Relaxed structures: Pbcm TlF(100) on Pnma CsPbBr3(010)

5 cells of TlF(100) on 2 of CsPbBr3(010), with [02-1] along [101]; the film is strained by +1.5% and −2.3% in the plane and +0.6% along its normal. The learned potential PET-MAD placed the film on the substrate, for up to three pairs of terminations. DFT then relaxed up to 6 Å on each side of the interface, with the rest of the substrate held and the rest of the film rigid, and the same atoms of each slab alone.

The interface (48 Br, 16 Cs, 60 F, 16 Pb and 60 Tl atoms), relaxed in r2SCAN+rVV10:
200
Lattice="7.9385 8.429 0 -7.9385 8.429 0 0 0 53.76" pbc="T T F"
Br 3.622 4.257 7.287
Br -7.605 8.458 7.282
Br 0.334 8.458 7.282
Br 3.622 12.686 7.287
Cs -0.029 3.66 7.569
Cs -3.928 7.874 7.57
Cs 4.011 7.874 7.57
Cs -0.029 12.089 7.569
Br -1.514 5.88 9.891
Br -2.453 10.093 9.889
Br 5.485 10.093 9.889
Br -1.514 14.309 9.891
Pb 3.96 4.213 10.21
Pb -7.927 8.424 10.206
Pb 0.011 8.424 10.206
Pb 3.96 12.642 10.21
Br 1.503 2.573 10.679
Br -5.47 6.785 10.679
Br 2.468 6.785 10.679
Br 1.503 11.002 10.679
Br -3.457 4.184 13.241
Cs 0.179 4.796 13.241
Br -0.513 8.398 13.241
Br 7.426 8.398 13.241
Cs -4.148 9.011 13.241
Cs 3.791 9.011 13.241
Br -3.457 12.613 13.241
Cs 0.179 13.225 13.241
Br 1.507 2.561 15.772
Br -5.476 6.776 15.772
Br 2.463 6.776 15.772
Br 1.507 10.99 15.772
Pb 0 0 16.18
Pb -3.969 4.215 16.18
Pb 3.969 4.215 16.18
Pb 0 8.429 16.18
Br -1.507 5.868 16.588
Br -2.463 10.082 16.588
Br 5.476 10.082 16.588
Br -1.507 14.297 16.588
Cs -0.179 3.633 19.119
Br 3.457 4.245 19.119
Cs -3.791 7.847 19.119
Cs 4.148 7.847 19.119
Br -7.426 8.46 19.119
Br 0.513 8.46 19.119
Cs -0.179 12.062 19.119
Br 3.457 12.674 19.119
Br -1.507 5.868 21.651
Br -2.463 10.082 21.651
Br 5.476 10.082 21.651
Br -1.507 14.297 21.651
Pb 0 0 22.059
Pb -3.969 4.215 22.059
Pb 3.969 4.215 22.059
Pb 0 8.429 22.059
Br 1.507 2.561 22.467
Br -5.476 6.776 22.467
Br 2.463 6.776 22.467
Br 1.507 10.99 22.467
Cs 0.226 4.823 25.015
Br 7.361 8.402 24.971
Br -0.452 8.467 24.98
Cs -4.168 9.011 24.979
Cs 0.159 13.216 25.01
Br -3.49 4.213 25.117
Cs 3.708 9.017 25.054
Br -3.564 12.661 25.131
Br 1.538 2.543 27.447
Br -5.549 6.748 27.388
Br 1.57 11.088 27.522
Br 2.436 6.746 27.563
Pb 7.835 8.482 27.875
Pb -0.026 8.57 27.898
Pb 3.97 4.239 27.992
Pb -3.913 4.369 27.963
Br -1.394 5.937 28.05
Br -2.584 9.952 28.051
Br 5.374 10.035 28.122
Br -1.44 14.252 28.12
Tl 1.263 5.279 30.997
Tl -3.473 6.977 31.013
Tl 4.516 7.118 31.022
Tl 2.929 10.263 31.048
Tl -4.979 10.429 31.047
Tl 1.316 13.763 30.993
Tl -1.767 3.674 31.08
Tl -1.83 12.031 31.079
Tl 7.654 8.622 31.167
Tl -0.258 8.763 31.163
F 3.776 4.771 31.731
F 3.635 12.619 31.73
F 0.461 2.445 31.842
F -0.974 6.508 31.839
F 1.964 7.571 31.829
F -5.763 8.146 31.816
F 0.623 11.446 31.83
F -1.128 14.376 31.848
F -2.676 9.243 31.854
F 5.462 9.794 31.883
F 1.209 5.017 33.44
F 1.406 14.03 33.434
F -1.74 3.919 33.513
F -3.528 6.715 33.458
F 4.588 7.309 33.492
F 7.599 8.414 33.475
F -0.17 8.995 33.465
F 2.844 10.061 33.497
F -4.905 10.662 33.476
F -1.917 11.795 33.513
Tl 3.715 4.566 34.175
Tl -1.037 6.219 34.25
Tl 2.116 7.767 34.246
Tl -5.766 7.868 34.234
Tl 3.69 12.843 34.174
Tl 0.534 2.738 34.26
Tl -2.679 9.504 34.27
Tl 5.306 9.595 34.288
Tl 0.587 11.3 34.252
Tl -1.08 14.524 34.252
Tl -1.819 3.697 37.147
Tl 1.31 5.255 37.148
Tl -3.454 6.941 37.148
Tl 4.532 7.068 37.147
Tl 7.66 8.627 37.148
Tl -0.231 8.754 37.147
Tl 2.897 10.312 37.148
Tl -4.995 10.44 37.147
Tl -1.866 11.998 37.148
Tl 1.356 13.811 37.147
F 0.445 2.484 37.91
F 3.808 4.78 37.907
F -0.956 6.465 37.907
F 2.033 7.542 37.91
F -5.719 8.151 37.907
F -2.731 9.228 37.91
F 5.395 9.837 37.907
F 0.632 11.523 37.907
F 3.62 12.599 37.91
F -1.143 14.285 37.91
F -1.752 3.943 39.572
F 1.237 5.014 39.572
F -3.526 6.7 39.572
F 4.599 7.314 39.572
F 7.588 8.386 39.572
F -0.164 9 39.572
F 2.825 10.072 39.572
F -4.927 10.686 39.572
F -1.938 11.758 39.572
F 1.423 14.058 39.572
Tl 0.515 2.729 40.335
Tl 3.737 4.541 40.334
Tl -1.026 6.227 40.334
Tl 2.103 7.787 40.335
Tl -5.789 7.913 40.334
Tl -2.66 9.473 40.335
Tl 5.325 9.598 40.334
Tl 0.562 11.284 40.334
Tl 3.691 12.844 40.335
Tl -1.072 14.53 40.335
Tl -1.826 3.687 43.257
Tl 1.304 5.26 43.255
Tl -3.459 6.946 43.255
Tl 4.525 7.059 43.257
Tl 7.655 8.632 43.255
Tl -0.238 8.744 43.257
Tl 2.892 10.317 43.255
Tl -5.001 10.43 43.257
Tl -1.872 12.003 43.255
Tl 1.35 13.802 43.257
F 0.445 2.504 44.018
F 3.792 4.76 44.02
F -0.972 6.446 44.02
F 2.033 7.561 44.018
F -5.735 8.132 44.02
F -2.73 9.247 44.018
F 5.379 9.817 44.02
F 0.616 11.503 44.02
F 3.621 12.618 44.018
F -1.142 14.304 44.018
F -1.749 3.929 45.677
F 1.24 5.049 45.674
F -3.523 6.734 45.674
F 4.602 7.3 45.677
F 7.591 8.42 45.674
F -0.161 8.986 45.677
F 2.828 10.106 45.674
F -4.924 10.672 45.677
F -1.935 11.792 45.674
F 1.427 14.043 45.677
Tl 0.521 2.744 46.44
Tl 2.108 7.801 46.44
Tl -2.655 9.487 46.44
Tl 3.696 12.859 46.44
Tl -1.067 14.545 46.44
Tl 3.733 4.543 46.451
Tl -1.03 6.228 46.451
Tl -5.793 7.914 46.451
Tl 5.321 9.6 46.451
Tl 0.558 11.286 46.451

The strained slab of Pbcm TlF(100) alone (60 F and 60 Tl atoms), relaxed in r2SCAN+rVV10:
120
Lattice="7.9385 8.429 0 -7.9385 8.429 0 0 0 28.8" pbc="T T F"
Tl -1.822 3.687 6.704
Tl 1.316 5.27 6.704
Tl -3.447 6.957 6.702
Tl 4.529 7.059 6.705
Tl 7.667 8.643 6.705
Tl -0.233 8.744 6.704
Tl 2.904 10.328 6.704
Tl -4.997 10.43 6.704
Tl -1.859 12.014 6.703
Tl 1.354 13.802 6.703
F 0.456 2.521 7.477
F 3.804 4.749 7.474
F -0.96 6.435 7.474
F 2.044 7.579 7.478
F -5.724 8.121 7.476
F -2.72 9.266 7.474
F 5.39 9.806 7.477
F 0.626 11.495 7.474
F 3.63 12.638 7.473
F -1.131 14.322 7.474
F -1.751 3.919 9.111
F 1.246 5.035 9.111
F -3.518 6.721 9.108
F 4.596 7.291 9.111
F 7.599 8.408 9.11
F -0.166 8.977 9.111
F 2.836 10.09 9.111
F -4.928 10.663 9.11
F -1.928 11.778 9.109
F 1.424 14.035 9.109
Tl 0.52 2.737 9.887
Tl 3.738 4.532 9.885
Tl -1.026 6.218 9.884
Tl 2.106 7.794 9.888
Tl -5.788 7.904 9.886
Tl -2.656 9.48 9.884
Tl 5.327 9.589 9.887
Tl 0.564 11.275 9.884
Tl 3.696 12.851 9.884
Tl -1.068 14.538 9.885
Tl -1.816 3.696 12.806
Tl 1.313 5.255 12.807
Tl -3.45 6.94 12.807
Tl 4.535 7.068 12.806
Tl 7.664 8.626 12.807
Tl -0.228 8.754 12.806
Tl 2.901 10.312 12.807
Tl -4.991 10.439 12.806
Tl -1.863 11.998 12.807
Tl 1.36 13.811 12.806
F 0.448 2.484 13.569
F 3.811 4.779 13.566
F -0.952 6.465 13.566
F 2.036 7.541 13.569
F -5.715 8.151 13.566
F -2.727 9.227 13.569
F 5.399 9.836 13.566
F 0.635 11.522 13.566
F 3.624 12.599 13.569
F -1.139 14.284 13.569
F -1.749 3.942 15.231
F 1.24 5.014 15.23
F -3.523 6.7 15.23
F 4.602 7.314 15.231
F 7.591 8.386 15.23
F -0.161 9 15.231
F 2.828 10.071 15.23
F -4.924 10.685 15.231
F -1.935 11.757 15.23
F 1.427 14.057 15.231
Tl 0.519 2.729 15.994
Tl 3.741 4.541 15.992
Tl -1.022 6.226 15.992
Tl 2.106 7.786 15.994
Tl -5.785 7.912 15.992
Tl -2.657 9.472 15.994
Tl 5.328 9.598 15.992
Tl 0.565 11.284 15.992
Tl 3.694 12.844 15.994
Tl -1.069 14.53 15.994
Tl -1.822 3.687 18.916
Tl 1.307 5.26 18.914
Tl -3.456 6.945 18.914
Tl 4.529 7.058 18.916
Tl 7.658 8.631 18.914
Tl -0.235 8.744 18.916
Tl 2.895 10.317 18.914
Tl -4.998 10.43 18.916
Tl -1.868 12.003 18.914
Tl 1.353 13.801 18.916
F 0.449 2.503 19.676
F 3.795 4.76 19.679
F -0.968 6.445 19.679
F 2.037 7.561 19.676
F -5.731 8.131 19.679
F -2.727 9.246 19.676
F 5.383 9.817 19.679
F 0.62 11.503 19.679
F 3.624 12.618 19.676
F -1.139 14.304 19.676
F -1.746 3.928 21.336
F 1.244 5.048 21.332
F -3.519 6.734 21.332
F 4.605 7.3 21.336
F 7.594 8.42 21.332
F -0.158 8.986 21.336
F 2.831 10.106 21.332
F -4.921 10.671 21.336
F -1.932 11.791 21.332
F 1.43 14.043 21.336
Tl 0.524 2.744 22.098
Tl 3.737 4.542 22.11
Tl -1.026 6.228 22.11
Tl 2.112 7.801 22.098
Tl -5.79 7.914 22.11
Tl -2.651 9.487 22.098
Tl 5.324 9.599 22.11
Tl 0.561 11.285 22.11
Tl 3.7 12.858 22.098
Tl -1.063 14.544 22.098

The interface (48 Br, 16 Cs, 60 F, 16 Pb and 60 Tl atoms), relaxed in r2SCAN+rVV10:
200
Lattice="7.9385 8.429 0 -7.9385 8.429 0 0 0 53.76" pbc="T T F"
Br 1.505 2.503 7.181
Br -5.462 6.724 7.181
Br 2.477 6.724 7.181
Br 1.505 10.932 7.181
Pb 0.044 8.354 7.403
Pb -4.011 12.571 7.403
Pb 3.928 12.571 7.403
Pb 0.044 16.783 7.403
Br -1.63 5.936 7.968
Br -2.333 10.151 7.962
Br 5.606 10.151 7.962
Br -1.63 14.365 7.968
Br 3.457 4.221 10.233
Br -7.423 8.433 10.229
Br 0.515 8.433 10.229
Br 3.457 12.65 10.233
Cs -0.17 3.653 10.28
Cs -3.786 7.87 10.278
Cs 4.153 7.87 10.278
Cs -0.171 12.082 10.28
Br -1.507 5.868 12.826
Br -2.463 10.082 12.826
Br 5.476 10.082 12.826
Br -1.507 14.297 12.826
Pb 0 0 13.234
Pb -3.969 4.215 13.234
Pb 3.969 4.215 13.234
Pb 0 8.429 13.234
Br 1.507 2.561 13.642
Br -5.476 6.776 13.642
Br 2.463 6.776 13.642
Br 1.507 10.99 13.642
Br -3.457 4.184 16.173
Cs 0.179 4.796 16.173
Br -0.513 8.398 16.173
Br 7.426 8.398 16.173
Cs -4.148 9.011 16.173
Cs 3.791 9.011 16.173
Br -3.457 12.613 16.173
Cs 0.179 13.225 16.173
Br 1.507 2.561 18.704
Br -5.476 6.776 18.704
Br 2.463 6.776 18.704
Br 1.507 10.99 18.704
Pb 0 0 19.112
Pb -3.969 4.215 19.112
Pb 3.969 4.215 19.112
Pb 0 8.429 19.112
Br -1.507 5.868 19.52
Br -2.463 10.082 19.52
Br 5.476 10.082 19.52
Br -1.507 14.297 19.52
Cs -0.179 3.633 22.052
Br 3.457 4.245 22.052
Cs -3.791 7.847 22.052
Cs 4.148 7.847 22.052
Br -7.426 8.46 22.052
Br 0.513 8.46 22.052
Cs -0.179 12.062 22.052
Br 3.457 12.674 22.052
Br -2.458 10.113 24.53
Br 5.502 10.105 24.522
Br -1.567 5.888 24.603
Br -1.509 14.365 24.637
Pb 0.002 0.062 25.045
Pb -3.916 12.685 25.034
Pb -0.07 8.449 25.064
Pb 3.97 12.624 25.059
Br 2.339 6.677 25.325
Br 1.546 2.589 25.362
Br -5.534 6.719 25.42
Br 1.493 10.966 25.483
Cs 3.92 8.858 27.527
Cs -4.126 9.093 27.573
Cs 0.076 4.793 27.718
Cs 0.175 13.362 27.806
Br -3.469 3.991 27.966
Br -0.578 8.347 27.987
Br 7.535 8.562 27.992
Br -3.425 12.674 27.968
Tl -0.245 2.75 31.146
Tl -1.875 6.098 31.126
Tl 1.38 7.869 31.138
Tl -1.864 14.595 31.132
Tl 2.888 4.342 31.166
Tl -6.618 7.723 31.163
Tl 4.524 9.456 31.227
Tl -3.366 9.583 31.25
Tl -0.265 11.086 31.156
Tl 2.972 12.928 31.184
F 0.595 5.58 31.885
F 3.652 6.65 31.936
F -1.098 8.391 31.938
F -5.906 10.034 31.932
F 2.222 10.602 31.931
F -2.565 12.277 31.94
F 0.416 13.428 31.896
F -2.726 3.301 31.966
F -4.09 7.263 31.957
F 7.01 8.921 31.957
F -0.153 3.026 33.549
F 2.844 4.13 33.619
F -1.937 5.836 33.559
F -6.691 7.495 33.589
F 1.44 8.09 33.574
F 4.437 9.211 33.6
F -3.327 9.783 33.62
F -0.342 10.868 33.555
F 3.022 13.137 33.633
F -1.761 14.844 33.56
Tl 0.558 5.336 34.299
Tl 3.694 6.891 34.343
Tl -1.039 8.571 34.35
Tl 2.151 10.391 34.346
Tl 0.51 13.633 34.315
Tl -2.634 3.548 34.369
Tl -4.191 7.012 34.363
Tl 6.93 8.678 34.365
Tl -5.849 10.271 34.35
Tl -2.605 12.093 34.352
Tl -0.224 2.805 37.254
Tl 2.905 4.364 37.254
Tl -1.858 6.05 37.254
Tl -6.621 7.735 37.254
Tl 1.364 7.863 37.254
Tl 4.493 9.421 37.254
Tl -3.399 9.548 37.254
Tl -0.27 11.107 37.254
Tl 2.952 12.92 37.254
Tl -1.811 14.606 37.254
F -2.723 3.279 38.016
F 0.64 5.574 38.013
F 3.628 6.65 38.016
F -4.123 7.26 38.013
F -1.135 8.336 38.016
F 6.991 8.946 38.013
F -5.898 10.022 38.016
F 2.228 10.632 38.013
F -2.536 12.317 38.013
F 0.453 13.394 38.016
F -0.157 3.051 39.678
F 2.832 4.123 39.678
F -1.931 5.809 39.678
F -6.694 7.495 39.678
F 1.431 8.109 39.678
F 4.42 9.181 39.678
F -3.332 9.795 39.678
F -0.343 10.866 39.678
F 3.019 13.166 39.678
F -1.744 14.852 39.678
Tl -2.652 3.524 40.441
Tl 0.57 5.336 40.44
Tl 3.699 6.895 40.441
Tl -4.194 7.021 40.44
Tl -1.065 8.581 40.441
Tl 6.92 8.707 40.44
Tl -5.828 10.267 40.441
Tl 2.157 10.393 40.44
Tl -2.606 12.079 40.44
Tl 0.523 13.639 40.441
Tl -0.23 2.796 43.363
Tl 2.899 4.369 43.361
Tl -1.864 6.054 43.361
Tl -6.627 7.74 43.361
Tl 1.358 7.853 43.363
Tl 4.487 9.426 43.361
Tl -3.406 9.539 43.363
Tl -0.276 11.112 43.361
Tl 2.945 12.911 43.363
Tl -1.818 14.596 43.363
F -2.722 3.298 44.124
F 0.624 5.554 44.126
F 3.629 6.67 44.124
F -4.139 7.24 44.126
F -1.135 8.355 44.124
F 6.975 8.926 44.126
F -5.898 10.041 44.124
F 2.212 10.612 44.126
F -2.551 12.298 44.126
F 0.453 13.413 44.124
F -0.153 3.037 45.783
F 2.836 4.157 45.78
F -1.927 5.843 45.78
F -6.691 7.529 45.78
F 1.434 8.095 45.783
F 4.423 9.215 45.78
F -3.329 9.781 45.783
F -0.34 10.901 45.78
F 3.022 13.152 45.783
F -1.741 14.838 45.783
Tl -2.647 3.539 46.546
Tl 3.704 6.91 46.546
Tl -1.059 8.596 46.546
Tl -5.822 10.282 46.546
Tl 0.529 13.653 46.546
Tl 0.566 5.337 46.557
Tl -4.197 7.023 46.557
Tl 6.916 8.709 46.557
Tl 2.153 10.394 46.557
Tl -2.61 12.08 46.557
